Relaxed structures: ZrN

Biaxial strain was applied to ZrN in the (0001) plane. Positive strain is tensile. The atoms and the rest of the lattice relaxed, so that the only stress is the imposed one.

ZrN (P-62m), -1.2% biaxial strain in the (0001) plane, relaxed in r2SCAN (our DFT code):
{"group": "P-62m", "cell": {"a": 5.409, "c": 3.068}, "sites": [["N", "3f", 0, 0.4045, 0], ["Zr", "1a", 0, 0, 0], ["Zr", "2d", "1/3", "2/3", 0.5]]}

ZrN (P-62m), -1.2% biaxial strain in the (0001) plane, relaxed in PBEsol (our DFT code):
{"group": "P-62m", "cell": {"a": 5.37, "c": 3.042}, "sites": [["N", "3f", 0, 0.4032, 0], ["Zr", "1a", 0, 0, 0], ["Zr", "2d", "1/3", "2/3", 0.5]]}

ZrN (P-62m), -1.2% biaxial strain in the (0001) plane, relaxed in r2SCAN-L (VASP):
{"group": "P-62m", "cell": {"a": 5.414, "c": 3.074}, "sites": [["N", "3f", 0, 0.4045, 0], ["Zr", "1a", 0, 0, 0], ["Zr", "2d", "1/3", "2/3", 0.5]]}

ZrN (P-62m), -1.2% biaxial strain in the (0001) plane, relaxed in HSE06 (our DFT code):
{"group": "P-62m", "cell": {"a": 5.369, "c": 3.072}, "sites": [["N", "3f", 0, 0.407, 0], ["Zr", "1a", 0, 0, 0], ["Zr", "2d", "1/3", "2/3", 0.5]]}

ZrN (P-62m), +1.2% biaxial strain in the (0001) plane, relaxed in r2SCAN (our DFT code):
{"group": "P-62m", "cell": {"a": 5.541, "c": 3.03}, "sites": [["N", "3f", 0, 0.3988, 0], ["Zr", "1a", 0, 0, 0], ["Zr", "2d", "1/3", "2/3", 0.5]]}

ZrN (P-62m), +1.2% biaxial strain in the (0001) plane, relaxed in PBEsol (our DFT code):
{"group": "P-62m", "cell": {"a": 5.5, "c": 3.005}, "sites": [["N", "3f", 0, 0.3979, 0], ["Zr", "1a", 0, 0, 0], ["Zr", "2d", "1/3", "2/3", 0.5]]}

ZrN (P-62m), +1.2% biaxial strain in the (0001) plane, relaxed in r2SCAN-L (VASP):
{"group": "P-62m", "cell": {"a": 5.546, "c": 3.035}, "sites": [["N", "3f", 0, 0.3988, 0], ["Zr", "1a", 0, 0, 0], ["Zr", "2d", "1/3", "2/3", 0.5]]}

ZrN (P-62m), +1.2% biaxial strain in the (0001) plane, relaxed in HSE06 (our DFT code):
{"group": "P-62m", "cell": {"a": 5.5, "c": 3.031}, "sites": [["N", "3f", 0, 0.401, 0], ["Zr", "1a", 0, 0, 0], ["Zr", "2d", "1/3", "2/3", 0.5]]}

ZrN (P-62m), +2.4% biaxial strain in the (0001) plane, relaxed in r2SCAN (our DFT code):
{"group": "P-62m", "cell": {"a": 5.607, "c": 3.015}, "sites": [["N", "3f", 0, 0.3968, 0], ["Zr", "1a", 0, 0, 0], ["Zr", "2d", "1/3", "2/3", 0.5]]}

ZrN (P-62m), +2.4% biaxial strain in the (0001) plane, relaxed in PBEsol (our DFT code):
{"group": "P-62m", "cell": {"a": 5.565, "c": 2.989}, "sites": [["N", "3f", 0, 0.3958, 0], ["Zr", "1a", 0, 0, 0], ["Zr", "2d", "1/3", "2/3", 0.5]]}

ZrN (P-62m), +2.4% biaxial strain in the (0001) plane, relaxed in r2SCAN-L (VASP):
{"group": "P-62m", "cell": {"a": 5.611, "c": 3.02}, "sites": [["N", "3f", 0, 0.3968, 0], ["Zr", "1a", 0, 0, 0], ["Zr", "2d", "1/3", "2/3", 0.5]]}

ZrN (P-62m), +2.4% biaxial strain in the (0001) plane, relaxed in HSE06 (our DFT code):
{"group": "P-62m", "cell": {"a": 5.565, "c": 3.007}, "sites": [["N", "3f", 0, 0.3978, 0], ["Zr", "1a", 0, 0, 0], ["Zr", "2d", "1/3", "2/3", 0.5]]}

ZrN (P-62m), +2.4% biaxial strain in the (0001) plane, relaxed in LDA (CP2K):
{"group": "P-62m", "cell": {"a": 5.531, "c": 2.964}, "sites": [["N", "3f", 0, 0.3954, 0], ["Zr", "1a", 0, 0, 0], ["Zr", "2d", "1/3", "2/3", 0.5]]}

ZrN (P-62m), +2.4% biaxial strain in the (0001) plane, other dimensions held, relaxed in r2SCAN (our DFT code):
{"group": "P-62m", "cell": {"a": 5.607, "c": 3.047}, "sites": [["N", "3f", 0, 0.3972, 0], ["Zr", "1a", 0, 0, 0], ["Zr", "2d", "1/3", "2/3", 0.5]]}

ZrN (P-62m), +2.4% biaxial strain in the (0001) plane, other dimensions held, relaxed in PBEsol (our DFT code):
{"group": "P-62m", "cell": {"a": 5.565, "c": 3.022}, "sites": [["N", "3f", 0, 0.3962, 0], ["Zr", "1a", 0, 0, 0], ["Zr", "2d", "1/3", "2/3", 0.5]]}

ZrN (P-62m), +2.4% biaxial strain in the (0001) plane, other dimensions held, relaxed in r2SCAN-L (VASP):
{"group": "P-62m", "cell": {"a": 5.611, "c": 3.053}, "sites": [["N", "3f", 0, 0.3971, 0], ["Zr", "1a", 0, 0, 0], ["Zr", "2d", "1/3", "2/3", 0.5]]}

ZrN (P-62m), +2.4% biaxial strain in the (0001) plane, other dimensions held, relaxed in HSE06 (our DFT code):
{"group": "P-62m", "cell": {"a": 5.565, "c": 3.052}, "sites": [["N", "3f", 0, 0.3991, 0], ["Zr", "1a", 0, 0, 0], ["Zr", "2d", "1/3", "2/3", 0.5]]}
